Relaxed structures: Fm-3m NaBr(100) on R-3m Sb2Te2Se(0001)

5 cells of NaBr(100) on 6 of Sb2Te2Se(0001), with [011] along [1-210]; the film is strained by +4.8% and +0.8% in the plane and −0.9% along its normal. The learned potential PET-MAD placed the film on the substrate, for up to three pairs of terminations. DFT then relaxed up to 6 Å on each side of the interface, with the rest of the substrate held and the rest of the film rigid, and the same atoms of each slab alone.

The interface (35 Br, 35 Na, 36 Sb, 18 Se and 36 Te atoms), relaxed in r2SCAN+rVV10:
160
Lattice="4.1991 0 0 0 21.8191 0 0 0 61.44" pbc="T T F"
Te 0.005 -0.001 6.552
Te 2.104 3.635 6.552
Te 0.005 7.272 6.552
Te 2.104 10.908 6.552
Te 0.005 14.545 6.552
Te 2.104 18.181 6.552
Sb 2.103 1.214 8.276
Sb 0.004 4.85 8.276
Sb 2.103 8.486 8.276
Sb 0.004 12.123 8.276
Sb 2.103 15.759 8.276
Sb 0.004 19.396 8.276
Se 0.006 2.427 10.072
Se 2.105 6.063 10.072
Se 0.006 9.7 10.072
Se 2.105 13.336 10.072
Se 0.006 16.973 10.072
Se 2.105 20.609 10.072
Sb 0 0 11.866
Sb 2.1 3.636 11.866
Sb 0 7.273 11.866
Sb 2.1 10.91 11.866
Sb 0 14.546 11.866
Sb 2.1 18.183 11.866
Te 2.1 1.212 13.6
Te 0 4.849 13.6
Te 2.1 8.485 13.6
Te 0 12.122 13.6
Te 2.1 15.758 13.6
Te 0 19.395 13.6
Te 0 2.424 16.709
Te 2.1 6.061 16.709
Te 0 9.697 16.709
Te 2.1 13.334 16.709
Te 0 16.97 16.709
Te 2.1 20.607 16.709
Sb 0 0 18.444
Sb 2.1 3.636 18.444
Sb 0 7.273 18.444
Sb 2.1 10.91 18.444
Sb 0 14.546 18.444
Sb 2.1 18.183 18.444
Se 2.1 1.212 20.225
Se 0 4.849 20.225
Se 2.1 8.485 20.225
Se 0 12.122 20.225
Se 2.1 15.758 20.225
Se 0 19.395 20.225
Sb 0 2.424 22.007
Sb 2.1 6.061 22.007
Sb 0 9.697 22.007
Sb 2.1 13.334 22.007
Sb 0 16.97 22.007
Sb 2.1 20.607 22.007
Te 0 0 23.741
Te 2.1 3.636 23.741
Te 0 7.273 23.741
Te 2.1 10.91 23.741
Te 0 14.546 23.741
Te 2.1 18.183 23.741
Te 2.1 1.212 26.85
Te 0 4.849 26.85
Te 2.1 8.485 26.85
Te 0 12.122 26.85
Te 2.1 15.758 26.85
Te 0 19.395 26.85
Sb 0 2.424 28.584
Sb 2.1 6.061 28.584
Sb 0 9.697 28.584
Sb 2.1 13.334 28.584
Sb 0 16.97 28.584
Sb 2.1 20.607 28.584
Se 2.118 3.634 30.335
Se 4.178 7.284 30.328
Se 2.116 10.925 30.362
Se 4.183 14.553 30.404
Se 2.115 18.18 30.413
Se 4.178 21.814 30.38
Sb 2.111 1.217 32.148
Sb 4.184 4.844 32.109
Sb 2.111 8.465 32.118
Sb 4.171 12.1 32.16
Sb 2.123 15.745 32.19
Sb 4.173 19.393 32.186
Te 2.124 6.055 33.837
Te 4.174 2.47 33.863
Te 4.171 9.654 33.861
Te 2.113 13.301 33.907
Te 4.186 16.983 33.926
Te 2.11 20.658 33.907
Br 1.107 1.626 37.335
Br 0.937 6.034 37.345
Br 1.111 10.445 37.329
Br 1.004 14.792 37.301
Br 1.013 19.101 37.303
Na 3.134 3.822 37.386
Na 3.126 8.24 37.38
Na 3.155 12.618 37.368
Na 3.111 16.945 37.368
Na 3.155 21.269 37.374
Na 1.038 1.655 40.249
Na 1.039 10.418 40.245
Na 1.029 14.774 40.235
Na 1.03 19.118 40.237
Br 3.125 3.846 40.267
Na 1.021 6.037 40.251
Br 3.127 8.228 40.264
Br 3.139 12.598 40.262
Br 3.123 16.946 40.263
Br 3.139 21.295 40.265
Br 1.03 1.674 43.175
Na 3.129 3.856 43.175
Br 1.03 6.037 43.175
Na 3.129 8.219 43.175
Br 1.03 10.401 43.175
Na 3.129 12.583 43.175
Br 1.03 14.765 43.175
Na 3.129 16.947 43.175
Br 1.03 19.129 43.175
Na 3.129 21.311 43.175
Na 1.03 1.674 46.094
Br 3.129 3.856 46.094
Na 1.03 6.037 46.094
Br 3.129 8.219 46.094
Na 1.03 10.401 46.094
Br 3.129 12.583 46.094
Na 1.03 14.765 46.094
Br 3.129 16.947 46.094
Na 1.03 19.129 46.094
Br 3.129 21.311 46.094
Br 1.03 1.674 49.012
Na 3.129 3.856 49.012
Br 1.03 6.037 49.012
Na 3.129 8.219 49.012
Br 1.03 10.401 49.012
Na 3.129 12.583 49.012
Br 1.03 14.765 49.012
Na 3.129 16.947 49.012
Br 1.03 19.129 49.012
Na 3.129 21.311 49.012
Br 3.127 3.852 51.917
Br 3.127 8.216 51.917
Br 3.127 12.579 51.917
Br 3.127 16.943 51.917
Br 3.127 21.307 51.917
Na 1.04 1.677 51.955
Na 1.04 6.041 51.955
Na 1.04 10.405 51.955
Na 1.04 14.769 51.955
Na 1.04 19.133 51.955
Na 3.133 3.853 54.789
Na 3.133 8.217 54.789
Na 3.133 12.581 54.789
Na 3.133 16.945 54.789
Na 3.133 21.309 54.789
Br 1.031 1.669 54.909
Br 1.031 6.033 54.909
Br 1.031 10.396 54.909
Br 1.031 14.76 54.909
Br 1.031 19.124 54.909

The strained slab of Fm-3m NaBr(100) alone (35 Br and 35 Na atoms), relaxed in r2SCAN+rVV10:
70
Lattice="4.1991 0 0 0 21.8191 0 0 0 30.72" pbc="T T F"
Br 1.038 1.675 6.546
Br 1.018 6.036 6.545
Br 1.036 10.389 6.545
Br 1.02 14.758 6.548
Br 1.025 19.13 6.548
Na 3.134 3.855 6.67
Na 3.125 8.212 6.67
Na 3.13 12.574 6.671
Na 3.118 16.942 6.672
Na 3.139 21.312 6.672
Na 1.026 1.674 9.494
Br 3.123 3.858 9.536
Na 1.025 6.035 9.493
Br 3.126 8.218 9.539
Na 1.031 10.397 9.493
Br 3.127 12.578 9.538
Na 1.027 14.761 9.495
Br 3.122 16.948 9.536
Na 1.027 19.128 9.495
Br 3.126 21.312 9.537
Br 1.025 1.676 12.442
Na 3.124 3.858 12.442
Br 1.025 6.04 12.442
Na 3.124 8.222 12.442
Br 1.025 10.404 12.442
Na 3.124 12.586 12.442
Br 1.025 14.768 12.442
Na 3.124 16.95 12.442
Br 1.025 19.132 12.442
Na 3.124 21.314 12.442
Na 1.025 1.676 15.36
Br 3.124 3.858 15.36
Na 1.025 6.04 15.36
Br 3.124 8.222 15.36
Na 1.025 10.404 15.36
Br 3.124 12.586 15.36
Na 1.025 14.768 15.36
Br 3.124 16.95 15.36
Na 1.025 19.132 15.36
Br 3.124 21.314 15.36
Br 1.025 1.676 18.279
Na 3.124 3.858 18.279
Br 1.025 6.04 18.279
Na 3.124 8.222 18.279
Br 1.025 10.404 18.279
Na 3.124 12.586 18.279
Br 1.025 14.768 18.279
Na 3.124 16.95 18.279
Br 1.025 19.132 18.279
Na 3.124 21.314 18.279
Na 1.035 1.68 21.221
Br 3.122 3.855 21.183
Na 1.035 6.044 21.221
Br 3.122 8.218 21.183
Na 1.035 10.408 21.221
Br 3.122 12.582 21.183
Na 1.035 14.771 21.221
Br 3.122 16.946 21.183
Na 1.035 19.135 21.221
Br 3.122 21.31 21.183
Na 3.128 3.856 24.055
Na 3.128 8.22 24.055
Na 3.128 12.584 24.055
Na 3.128 16.948 24.055
Na 3.128 21.311 24.055
Br 1.026 1.671 24.175
Br 1.026 6.035 24.175
Br 1.026 10.399 24.175
Br 1.026 14.763 24.175
Br 1.026 19.127 24.175
